Relaxed structures: NiAl(110) on MgAl2O4(001) (spinel structure)

The metal film is strained to fit the substrate, and the learned potential PET-MAD placed it. DFT then relaxed the substrate's upper half and the film's two nearest planes, with the rest of the film rigid.

The substrate's slab alone (16 Al, 8 Mg and 32 O atoms), relaxed in r2SCAN+rVV10:
56
Lattice="5.7061 5.7061 0 -5.7061 5.7061 0 0 0 26.3866" pbc="T T F"
O 0 2.95 5.5
O 0.004 5.427 5.535
O -0.007 8.838 5.535
O -0.004 11.315 5.502
Mg -1.418 1.421 5.718
Mg 1.419 1.432 5.716
O -2.769 3.023 5.719
O 2.767 3.025 5.738
O -2.94 5.535 5.719
O 2.936 5.534 5.738
Al -1.378 4.291 5.783
Al 1.39 4.299 5.802
Al -1.391 9.967 5.802
Al 1.378 9.973 5.784
Mg -0.001 7.133 6.464
O -4.114 4.265 7.608
O -1.593 4.294 7.608
O 1.6 4.295 7.634
O 4.105 4.264 7.634
Al -2.826 5.7 7.714
O -4.065 7.128 7.731
O 4.064 7.136 7.731
Al 2.826 8.565 7.715
Al 2.828 5.705 7.757
O -1.541 7.128 7.762
O 1.539 7.137 7.762
Al -2.83 8.56 7.757
Mg 0 4.28 8.686
Mg 0 9.986 8.686
Al -1.424 1.452 9.616
O -2.848 5.819 9.613
O 2.85 5.922 9.643
Al -4.28 7.108 9.617
O -2.849 8.345 9.644
O 2.849 8.446 9.612
O 0.015 0.173 9.741
O -0.015 2.679 9.74
Al -1.42 7.106 9.66
Al 1.422 7.16 9.658
O -0.014 5.872 9.767
O 0.015 8.394 9.767
Mg -2.852 4.28 10.908
O -1.254 1.345 11.636
O 1.255 1.511 11.635
Al -0.019 2.888 11.571
Al -0.008 5.656 11.59
Al 0.015 8.608 11.591
Al 0.02 11.376 11.572
Mg 2.849 2.861 11.658
Mg 2.861 5.698 11.657
O 1.258 7.046 11.654
O -1.254 7.22 11.655
O -1.147 4.276 11.838
O 1.148 9.991 11.84
O 1.33 4.278 11.869
O -1.328 9.99 11.871

The strained film alone (24 Al and 24 Ni atoms), relaxed in r2SCAN+rVV10:
48
Lattice="5.7061 5.7061 0 -5.7061 5.7061 0 0 0 26.3866" pbc="T T F"
Al 0.411 0.884 13.737
Al -1.491 2.786 13.737
Al 3.264 3.737 13.737
Al -3.393 4.688 13.737
Al 1.362 5.639 13.737
Al -0.54 7.541 13.737
Ni 0.886 3.262 13.957
Ni -1.015 5.164 13.957
Ni 3.74 6.115 13.957
Ni -2.918 7.066 13.957
Ni 1.838 8.017 13.957
Ni -0.064 9.919 13.957
Ni -0.541 1.834 15.936
Al 1.836 2.31 15.926
Ni -2.443 3.736 15.936
Al -0.066 4.212 15.926
Ni 2.312 4.687 15.936
Al 4.689 5.163 15.926
Ni -4.345 5.638 15.936
Al -1.968 6.114 15.926
Ni 0.41 6.589 15.936
Al 2.787 7.065 15.926
Ni -1.492 8.491 15.936
Al 0.885 8.967 15.926
Al 0.409 0.882 17.997
Al -1.493 2.784 17.997
Ni 0.885 3.26 17.997
Al 3.262 3.735 17.997
Al -3.395 4.686 17.997
Ni -1.017 5.162 17.997
Al 1.36 5.637 17.997
Ni 3.738 6.113 17.997
Ni -2.919 7.064 17.997
Al -0.542 7.539 17.997
Ni 1.836 8.015 17.997
Ni -0.066 9.917 17.997
Ni -0.542 1.833 20.017
Al 1.836 2.309 20.017
Ni -2.444 3.735 20.017
Al -0.066 4.211 20.017
Ni 2.311 4.686 20.017
Al 4.689 5.162 20.017
Ni -4.346 5.637 20.017
Al -1.968 6.113 20.017
Ni 0.409 6.588 20.017
Al 2.787 7.064 20.017
Ni -1.493 8.49 20.017
Al 0.885 8.966 20.017
